Relaxed point defects in CrFe3V4O16 (P2/m)

Each is one defect in a periodic cell, named by the atoms that it adds and removes. Nearby atoms may have rearranged, and its site needn't be the most stable one. Unless it was free, the lattice is the bulk crystal's, which may come from another functional.

One V vacancy (Cr4Fe12O64V15, net moment 9 μB), relaxed in r2SCAN+U:
95
Lattice="0 11.1921 0 -6.1392 -5.596 8.2468 6.146 16.7881 8.2732" pbc="T T T"
O 0.208 5.617 1.914
O 0.208 11.171 1.914
O -0.151 2.798 2.119
O -0.214 8.394 2.15
V 1.543 5.627 2.897
V 1.543 11.161 2.897
O 1.532 7.078 3.925
O 1.532 9.71 3.925
O 1.548 12.639 3.855
O 1.548 15.341 3.855
Fe -3.051 2.798 4.147
Fe -0.002 8.394 4.12
Fe 0.058 13.99 4.087
O -1.528 7.057 4.325
O -1.528 9.731 4.325
O -1.465 1.496 4.387
O -1.465 4.1 4.387
V -1.499 5.599 5.337
V -1.499 11.189 5.337
O 0.871 13.99 5.977
O 2.151 13.99 5.996
O -3.276 2.798 6.11
O -3.292 8.394 6.095
O 0.186 8.394 6.085
O 2.857 19.586 6.092
O -2.856 0.006 6.275
O -2.856 5.59 6.275
O 3.216 11.247 6.318
O 3.216 16.733 6.318
O -0.188 5.609 6.379
O -0.188 11.179 6.379
V -4.629 -2.798 7.082
V -4.624 2.798 7.084
V 1.515 8.394 7.074
O -4.625 -1.304 8.053
O -4.623 1.31 8.057
O -4.623 4.287 8.057
O -4.625 6.9 8.053
O 1.518 9.845 8.092
O 1.518 18.135 8.092
O 1.396 12.339 8.241
O 1.396 15.642 8.241
Fe -3.034 5.599 8.251
Fe -3.034 11.189 8.251
Cr 0.106 11.247 8.266
Fe 3.057 11.214 8.285
Cr 0.106 16.733 8.266
Fe 3.057 16.766 8.285
O -1.451 4.283 8.427
O -1.483 6.903 8.432
O -1.483 9.885 8.432
O -1.451 12.505 8.427
O 4.622 15.472 8.451
O 4.638 18.106 8.456
O 4.638 21.067 8.456
O 4.622 23.7 8.451
V -1.503 8.394 9.399
V -1.443 13.99 9.415
V 4.645 19.586 9.44
V 4.602 25.182 9.439
O -3.237 5.564 10.194
O 0.187 11.125 10.212
O -3.237 11.224 10.194
O 0.187 16.855 10.212
O -2.884 8.394 10.315
O 2.868 16.798 10.275
O 2.868 22.375 10.275
O -2.797 2.798 10.38
O -0.15 13.99 10.447
O 3.273 13.99 10.437
O -0.22 8.394 10.457
O 3.332 19.586 10.471
V 1.518 11.177 11.226
V 1.518 16.803 11.226
O 1.521 12.657 12.217
O 1.521 15.323 12.217
O 1.544 18.266 12.233
O 1.544 20.907 12.233
Fe -3.088 8.394 12.288
Fe -3.067 2.798 12.362
Fe -0.005 8.394 12.403
Fe -0.012 13.99 12.409
Fe 3.059 13.99 12.399
O -1.577 7.096 12.618
O -1.577 9.693 12.618
O -1.553 12.652 12.586
O -1.553 15.328 12.586
V -1.58 11.181 13.591
V -1.58 16.799 13.591
O 0.185 13.99 14.373
O 0.192 19.586 14.371
O -0.244 11.186 14.572
O -0.244 16.794 14.572
Cr 0.001 11.191 16.506
Cr 0.001 16.789 16.506
